Relaxed structures from a DFT study of N on C's site next to a vacancy of C in C (Fd-3m)

They can include metastable forms, forms that only their symmetry keeps from distorting, and reference structures, such as a clean host or a free molecule. Many lattices were held, and may come from another functional. Learned potentials proposed many of the starting structures, and made any amorphous part.

A supercell with the defect (214 C and 1 N atoms, charge -1, net moment 2 μB), relaxed in HSE06:
215
Lattice="0 0 10.6793 0 -10.6793 0 10.6793 0 0" pbc="T T T"
C 4.004 -10.235 0.444
C 7.583 -10.242 0.427
C 2.228 -8.452 0.442
C 5.786 -8.455 0.442
C 9.352 -8.472 0.427
C 0.444 -6.677 0.444
C 4.006 -6.674 0.444
C 7.565 -6.676 0.441
C 2.226 -4.896 0.446
C 5.785 -4.895 0.444
C 9.346 -4.894 0.444
C 0.446 -3.113 0.446
C 4.007 -3.116 0.445
C 7.562 -3.117 0.442
C 2.223 -1.336 0.446
C 5.788 -1.334 0.444
C 0.508 -10.199 0.507
C 9.309 -1.398 0.508
C 10.245 -9.364 1.321
C 3.115 -9.347 1.335
C 6.685 -9.347 1.323
C 1.334 -7.567 1.334
C 4.896 -7.566 1.333
C 8.457 -7.575 1.323
C 3.115 -5.786 1.335
C 6.676 -5.786 1.333
C 10.235 -5.787 1.333
C 1.334 -4.005 1.334
C 4.896 -4.005 1.335
C 8.457 -4.005 1.335
C 3.115 -2.224 1.334
C 6.677 -2.225 1.334
C 10.231 -2.225 1.335
C 8.474 -0.455 1.321
C 1.336 -0.442 1.335
C 4.897 -0.446 1.333
C 2.234 -10.24 2.234
C 5.79 -10.235 2.22
C 9.35 -10.239 2.216
C 0.442 -8.452 2.227
C 4.005 -8.455 2.223
C 7.568 -8.458 2.218
C 2.225 -6.676 2.225
C 5.786 -6.675 2.223
C 9.346 -6.679 2.22
C 0.446 -4.896 2.226
C 4.005 -4.895 2.225
C 7.566 -4.895 2.223
C 2.225 -3.115 2.225
C 5.786 -3.114 2.225
C 9.35 -3.124 2.234
C 0.446 -1.336 2.223
C 4.007 -1.335 2.226
C 7.563 -1.332 2.228
C 1.335 -9.347 3.114
C 4.897 -9.345 3.111
C 8.459 -9.349 3.108
C 3.114 -7.566 3.114
C 6.676 -7.566 3.11
C 10.235 -7.564 3.115
C 1.335 -5.786 3.115
C 4.895 -5.785 3.114
C 8.455 -5.787 3.111
C 3.115 -4.005 3.114
C 6.676 -4.004 3.114
C 10.234 -4.011 3.12
C 1.334 -2.224 3.114
C 4.896 -2.225 3.115
C 8.457 -2.225 3.114
C 3.12 -0.445 3.12
C 6.674 -0.446 3.115
C 10.236 -0.447 3.11
C 0.445 -10.235 4.004
C 4.007 -10.235 4.007
C 7.565 -10.234 4.002
C 2.224 -8.455 4.005
C 5.785 -8.454 4.001
C 9.344 -8.455 4.002
C 0.444 -6.674 4.006
C 4.004 -6.675 4.004
C 7.565 -6.674 4.001
C 2.225 -4.895 4.005
C 5.785 -4.894 4.004
C 9.346 -4.897 4.007
C 0.446 -3.115 4.007
C 4.005 -3.114 4.005
C 7.566 -3.113 4.005
C 2.226 -1.335 4.007
C 5.785 -1.334 4.006
C 9.346 -1.334 4.004
C 3.112 -9.345 4.896
C 6.673 -9.343 4.89
C 10.234 -9.345 4.893
C 1.334 -7.566 4.895
C 4.893 -7.565 4.893
C 8.453 -7.563 4.89
C 3.114 -5.785 4.895
C 6.674 -5.783 4.893
C 10.234 -5.785 4.894
C 1.335 -4.005 4.896
C 4.895 -4.004 4.895
C 8.455 -4.002 4.896
C 3.115 -2.225 4.896
C 6.676 -2.224 4.895
C 10.235 -2.224 4.896
C 1.334 -0.445 4.896
C 4.895 -0.444 4.894
C 8.455 -0.444 4.893
C 2.22 -10.235 5.79
C 5.781 -10.232 5.781
C 9.343 -10.232 5.784
C 0.442 -8.455 5.786
C 4.001 -8.454 5.784
C 7.561 -8.451 5.778
C 2.223 -6.675 5.785
C 5.783 -6.673 5.783
C 9.343 -6.671 5.781
C 0.444 -4.895 5.785
C 4.004 -4.894 5.785
C 7.564 -4.891 5.784
C 2.225 -3.114 5.786
C 5.785 -3.113 5.785
C 9.346 -3.11 5.789
C 0.444 -1.334 5.787
C 4.006 -1.334 5.784
C 7.565 -1.331 5.786
C 1.324 -9.347 6.685
C 4.891 -9.343 6.673
C 8.449 -9.339 6.665
C 3.111 -7.566 6.675
C 6.672 -7.562 6.671
C 10.23 -7.558 6.668
C 1.334 -5.786 6.675
C 4.893 -5.783 6.674
C 8.453 -5.781 6.673
C 3.114 -4.004 6.676
C 6.676 -4.001 6.675
C 10.235 -4.005 6.674
C 1.334 -2.224 6.677
C 4.895 -2.224 6.675
C 8.457 -2.214 6.685
C 3.115 -0.446 6.674
C 6.668 -0.441 6.668
C 10.233 -0.443 6.679
C 7.55 -10.228 7.55
C 9.339 -8.439 7.55
C 0.427 -10.242 7.583
C 4.002 -10.234 7.565
C 2.219 -8.458 7.568
C 5.779 -8.451 7.561
C 0.442 -6.675 7.565
C 4.001 -6.674 7.564
C 7.561 -6.668 7.561
C 2.223 -4.895 7.566
C 5.785 -4.891 7.564
C 9.344 -4.892 7.565
C 0.442 -3.117 7.563
C 4.005 -3.113 7.566
C 7.568 -3.108 7.568
C 2.228 -1.332 7.562
C 5.786 -1.331 7.565
C 9.352 -1.317 7.582
C 6.666 -9.338 8.448
C 8.448 -7.556 8.448
C 3.109 -9.348 8.458
C 10.189 -9.345 8.455
C 1.324 -7.575 8.456
C 4.891 -7.563 8.453
C 3.112 -5.787 8.454
C 6.673 -5.781 8.453
C 10.234 -5.784 8.454
C 1.335 -4.005 8.456
C 4.897 -4.002 8.454
C 8.458 -3.999 8.458
C 3.115 -2.225 8.456
C 6.685 -2.214 8.456
C 10.244 -2.211 8.473
C 1.321 -0.455 8.473
C 4.894 -0.444 8.454
C 8.455 -0.4 8.454
C 2.217 -10.239 9.349
C 5.784 -10.232 9.343
N 9.253 -10.143 9.252
C 4.002 -8.455 9.344
C 7.55 -8.439 9.338
C 2.22 -6.679 9.346
C 5.781 -6.67 9.343
C 9.343 -6.673 9.343
C 0.444 -4.894 9.346
C 4.007 -4.896 9.345
C 7.565 -4.892 9.344
C 5.789 -3.11 9.346
C 9.349 -3.107 9.349
C 0.507 -1.398 9.309
C 4.004 -1.334 9.346
C 0.427 -8.472 9.352
C 2.234 -3.124 9.35
C 7.582 -1.317 9.352
C 1.322 -9.363 10.244
C 4.894 -9.345 10.233
C 8.455 -9.345 10.189
C 3.115 -7.564 10.235
C 6.668 -7.558 10.23
C 10.233 -7.57 10.232
C 1.333 -5.787 10.234
C 4.895 -5.785 10.234
C 8.455 -5.784 10.233
C 3.12 -4.01 10.234
C 6.674 -4.005 10.235
C 10.236 -4.001 10.236
C 1.335 -2.225 10.231
C 4.897 -2.224 10.234
C 8.473 -2.212 10.243
C 3.111 -0.447 10.236
C 6.68 -0.444 10.232
